Relaxed structures from a DFT study of a free-standing 2.18 nm thick (111) film of NiSi2 (Fm-3m); 21 atomic layers, both faces Si-terminated and cut 0.78 Å above the next Ni layer

They can include metastable forms, forms that only their symmetry keeps from distorting, and reference structures, such as a clean host or a free molecule. Many lattices were held, and may come from another functional.

A film (7 Ni and 14 Si atoms), relaxed in PBEsol:
21
Lattice="3.8064 0 0 1.9032 3.2965 0 0 0 35.2" pbc="T T F"
Si 3.806 2.198 7.593
Ni 1.903 1.099 8.294
Si 0 0 9.009
Si 1.903 1.099 10.593
Ni 0 0 11.367
Si 3.806 2.198 12.148
Si 0 0 13.705
Ni 3.806 2.198 14.488
Si 1.903 1.099 15.259
Si 3.806 2.198 16.824
Ni 1.903 1.099 17.6
Si 0 0 18.376
Si 1.903 1.099 19.941
Ni 0 0 20.712
Si 3.806 2.198 21.495
Si 0 0 23.052
Ni 3.806 2.198 23.833
Si 1.903 1.099 24.607
Si 3.806 2.198 26.191
Ni 1.903 1.099 26.906
Si 0 0 27.607

A film (7 Ni and 14 Si atoms), relaxed in r2SCAN:
21
Lattice="3.8064 0 0 1.9032 3.2965 0 0 0 35.2" pbc="T T F"
Si 3.806 2.198 7.634
Ni 1.903 1.099 8.342
Si 0 0 9.03
Si 1.903 1.099 10.622
Ni 0 0 11.399
Si 3.806 2.198 12.168
Si 0 0 13.724
Ni 3.806 2.198 14.499
Si 1.903 1.099 15.268
Si 3.806 2.198 16.83
Ni 1.903 1.099 17.6
Si 0 0 18.37
Si 1.903 1.099 19.932
Ni 0 0 20.701
Si 3.806 2.198 21.476
Si 0 0 23.032
Ni 3.806 2.198 23.801
Si 1.903 1.099 24.578
Si 3.806 2.198 26.17
Ni 1.903 1.099 26.858
Si 0 0 27.566
